Relaxed structures: Fm-3m Pt(111) on Pnnm Bi2O2S(110)

14 cells of Pt(111) on 2 of Bi2O2S(110), with [2-31] along [001]; the film is strained by +4.2% and −1.7% in the plane and −1.5% along its normal. The learned potential PET-MAD placed the film on the substrate, for up to three pairs of terminations. DFT then relaxed up to 6 Å on each side of the interface, with the rest of the substrate held and the rest of the film rigid, and the same atoms of each slab alone.

The interface (Bi48O48Pt84S24), relaxed in r2SCAN+rVV10:
204
Lattice="7.6712 0 0 0 12.5341 0 0 0 48" pbc="T T F"
Bi 3.686 1.405 6.723
Bi 7.522 1.405 6.723
O 1.915 2.753 6.801
O 5.75 2.753 6.801
Bi 1.888 7.724 7.013
Bi 5.724 7.724 7.013
O 3.83 8.953 7.204
O 7.666 8.953 7.204
S 1.978 12.228 7.94
S 5.813 12.228 7.94
S 0.011 5.869 8.062
S 3.847 5.869 8.062
O 3.829 2.366 8.648
O 7.665 2.366 8.648
Bi 1.893 3.642 8.761
Bi 5.729 3.642 8.761
O 1.914 8.573 8.996
O 5.75 8.573 8.996
Bi 3.821 9.74 9.274
Bi 7.657 9.74 9.274
Bi 3.814 0.638 10.21
Bi 7.65 0.638 10.21
O 1.919 1.939 10.539
O 5.755 1.939 10.539
Bi 1.913 6.81 10.664
Bi 5.748 6.81 10.664
O 3.833 8.129 10.882
O 7.669 8.129 10.882
S 0 4.781 11.636
S 3.836 4.781 11.636
S 1.918 11.048 11.636
S 5.753 11.048 11.636
O 0 1.408 12.341
O 3.836 1.408 12.341
Bi 1.918 2.656 12.65
Bi 5.753 2.656 12.65
O 1.918 7.537 12.766
O 5.753 7.537 12.766
Bi 0 8.729 13.248
Bi 3.836 8.729 13.248
Bi 0 12.172 13.705
Bi 3.836 12.172 13.705
O 1.918 0.83 14.188
O 5.753 0.83 14.188
Bi 1.918 5.71 14.303
Bi 5.753 5.71 14.303
O 0 6.959 14.613
O 3.836 6.959 14.613
S 0 3.586 15.317
S 3.836 3.586 15.317
S 1.918 9.853 15.317
S 5.753 9.853 15.317
O 0 0.213 16.022
O 3.836 0.213 16.022
Bi 1.918 1.461 16.332
Bi 5.753 1.461 16.332
O 1.918 6.342 16.447
O 5.753 6.342 16.447
Bi 0 7.534 16.93
Bi 3.836 7.534 16.93
Bi 0 10.976 17.386
Bi 3.836 10.976 17.386
O 1.918 12.168 17.869
O 5.753 12.168 17.869
Bi 1.918 4.515 17.985
Bi 5.753 4.515 17.985
O 0 5.763 18.294
O 3.836 5.763 18.294
S 0 2.39 18.999
S 3.836 2.39 18.999
S 1.918 8.658 18.999
S 5.753 8.658 18.999
O 0 11.552 19.703
O 3.836 11.552 19.703
Bi 1.918 0.266 20.013
Bi 5.753 0.266 20.013
O 1.918 5.146 20.128
O 5.753 5.146 20.128
Bi 0 6.338 20.611
Bi 3.836 6.338 20.611
Bi 0 9.781 21.068
Bi 3.836 9.781 21.068
O 1.918 10.973 21.55
O 5.753 10.973 21.55
Bi 1.918 3.32 21.666
Bi 5.753 3.32 21.666
O 0 4.568 21.975
O 3.836 4.568 21.975
S 3.831 1.227 22.612
S 7.669 1.214 22.583
S 1.892 7.363 22.633
S 5.733 7.374 22.63
O 3.837 10.501 23.343
O 7.651 10.528 23.394
Bi 1.918 11.735 23.59
Bi 5.731 11.723 23.61
O 5.774 4.06 23.821
O 1.888 3.975 23.902
Bi 0.032 5.325 24.095
Bi 3.922 5.331 24.057
Bi 3.805 8.824 24.939
Bi 7.648 8.884 24.98
O 1.953 10.005 25.161
O 5.677 10.001 25.237
O 3.833 3.756 25.74
Bi 1.937 2.722 25.945
O 0.077 3.882 26.033
Bi 5.668 2.674 26.152
S 1.813 6.679 26.2
S 5.747 6.727 26.162
O 0.06 9.712 26.997
O 3.718 9.382 27.125
Bi 1.973 10.633 27.517
S 4.327 0.758 27.596
Bi 3.686 5.433 27.732
Bi 7.508 5.482 27.713
Bi 5.653 10.431 27.684
O 2.225 3.657 27.886
O 5.617 3.979 27.865
S 0.232 0.673 28.606
Pt 4.522 1.176 29.874
Pt 2.386 3.091 29.967
Pt 5.155 3.852 30.019
Pt 1.952 0.32 30.079
Pt 7.287 2.209 30.137
Pt 5.713 6.59 30.134
Pt 6.246 9.213 30.102
Pt 1.367 10.111 30.129
Pt 6.725 11.904 30.084
Pt 0.757 7.503 30.166
Pt 3.542 8.363 30.159
Pt 4.039 11.01 30.16
Pt 0.263 4.835 30.282
Pt 2.951 5.755 30.27
Pt 4.001 2.762 32.207
Pt 3.425 0.094 32.322
Pt 6.128 0.969 32.346
Pt 1.286 1.903 32.345
Pt 6.741 3.618 32.383
Pt 4.614 5.431 32.408
Pt 5.103 8.146 32.428
Pt 0.174 9.061 32.404
Pt 2.925 9.938 32.441
Pt 5.687 10.837 32.359
Pt 0.726 11.75 32.37
Pt 1.858 4.556 32.462
Pt 7.296 6.362 32.455
Pt 2.356 7.272 32.456
Pt 0.112 0.75 34.586
Pt 2.876 1.64 34.555
Pt 5.571 2.508 34.576
Pt 0.667 3.404 34.618
Pt 3.446 4.283 34.604
Pt 6.172 5.18 34.621
Pt 1.241 6.095 34.636
Pt 3.977 6.979 34.627
Pt 6.706 7.893 34.625
Pt 1.774 8.8 34.639
Pt 4.53 9.697 34.624
Pt 7.253 10.597 34.6
Pt 2.316 11.501 34.613
Pt 5.046 12.371 34.59
Pt 1.735 0.468 36.81
Pt 4.475 1.363 36.81
Pt 7.215 2.259 36.81
Pt 2.283 3.154 36.81
Pt 5.023 4.049 36.81
Pt 0.091 4.945 36.81
Pt 2.831 5.84 36.81
Pt 5.571 6.735 36.81
Pt 0.639 7.63 36.81
Pt 3.379 8.526 36.81
Pt 6.119 9.421 36.81
Pt 1.187 10.316 36.81
Pt 3.927 11.212 36.81
Pt 6.667 12.107 36.81
Pt 3.36 0.187 39.019
Pt 6.1 1.083 39.019
Pt 1.169 1.978 39.019
Pt 3.908 2.873 39.019
Pt 6.648 3.768 39.019
Pt 1.717 4.664 39.019
Pt 4.456 5.559 39.019
Pt 7.196 6.454 39.019
Pt 2.264 7.349 39.019
Pt 5.004 8.245 39.019
Pt 0.073 9.14 39.019
Pt 2.812 10.035 39.019
Pt 5.552 10.931 39.019
Pt 0.621 11.826 39.019
Pt 0.058 0.799 41.27
Pt 2.797 1.694 41.27
Pt 5.537 2.59 41.27
Pt 0.606 3.485 41.27
Pt 3.345 4.38 41.27
Pt 6.085 5.276 41.27
Pt 1.154 6.171 41.27
Pt 3.893 7.066 41.27
Pt 6.633 7.961 41.27
Pt 1.702 8.857 41.27
Pt 4.441 9.752 41.27
Pt 7.181 10.647 41.27
Pt 2.249 11.543 41.27
Pt 4.989 12.438 41.27

The strained slab of Fm-3m Pt(111) alone (Pt84), relaxed in r2SCAN+rVV10:
84
Lattice="7.6712 0 0 0 12.5341 0 0 0 25.6" pbc="T T F"
Pt 1.864 0.386 7.27
Pt 4.604 1.281 7.27
Pt 7.343 2.177 7.27
Pt 2.412 3.072 7.27
Pt 5.152 3.967 7.27
Pt 0.22 4.863 7.27
Pt 2.96 5.758 7.27
Pt 5.699 6.653 7.27
Pt 0.768 7.549 7.27
Pt 3.508 8.444 7.27
Pt 6.247 9.339 7.27
Pt 1.315 10.235 7.27
Pt 4.055 11.13 7.27
Pt 6.795 12.025 7.27
Pt 3.464 0.121 9.511
Pt 6.204 1.017 9.512
Pt 1.272 1.912 9.511
Pt 4.012 2.807 9.511
Pt 6.752 3.702 9.512
Pt 1.82 4.598 9.511
Pt 4.56 5.493 9.511
Pt 7.299 6.388 9.511
Pt 2.368 7.284 9.511
Pt 5.108 8.179 9.512
Pt 0.176 9.074 9.511
Pt 2.916 9.969 9.511
Pt 5.656 10.865 9.511
Pt 0.724 11.76 9.511
Pt 0.134 0.745 11.71
Pt 2.874 1.64 11.71
Pt 5.614 2.535 11.71
Pt 0.682 3.43 11.71
Pt 3.422 4.325 11.71
Pt 6.161 5.221 11.71
Pt 1.23 6.116 11.71
Pt 3.97 7.011 11.71
Pt 6.709 7.907 11.71
Pt 1.778 8.802 11.71
Pt 4.518 9.697 11.71
Pt 7.258 10.593 11.71
Pt 2.326 11.488 11.71
Pt 5.066 12.383 11.71
Pt 1.745 0.484 13.906
Pt 4.485 1.379 13.906
Pt 7.225 2.275 13.906
Pt 2.293 3.17 13.906
Pt 5.033 4.065 13.906
Pt 0.102 4.961 13.906
Pt 2.841 5.856 13.906
Pt 5.581 6.751 13.906
Pt 0.649 7.646 13.906
Pt 3.389 8.542 13.906
Pt 6.129 9.437 13.906
Pt 1.197 10.332 13.906
Pt 3.937 11.228 13.906
Pt 6.677 12.123 13.906
Pt 3.37 0.203 16.115
Pt 6.11 1.098 16.115
Pt 1.179 1.994 16.115
Pt 3.918 2.889 16.115
Pt 6.658 3.784 16.115
Pt 1.727 4.68 16.115
Pt 4.466 5.575 16.115
Pt 7.206 6.47 16.115
Pt 2.275 7.365 16.115
Pt 5.014 8.261 16.115
Pt 0.083 9.156 16.115
Pt 2.823 10.051 16.115
Pt 5.562 10.947 16.115
Pt 0.631 11.842 16.115
Pt 0.068 0.815 18.365
Pt 2.808 1.71 18.365
Pt 5.547 2.606 18.365
Pt 0.616 3.501 18.365
Pt 3.355 4.396 18.365
Pt 6.095 5.292 18.365
Pt 1.164 6.187 18.365
Pt 3.903 7.082 18.365
Pt 6.643 7.977 18.365
Pt 1.712 8.873 18.365
Pt 4.451 9.768 18.365
Pt 7.191 10.663 18.365
Pt 2.26 11.559 18.365
Pt 4.999 12.454 18.365
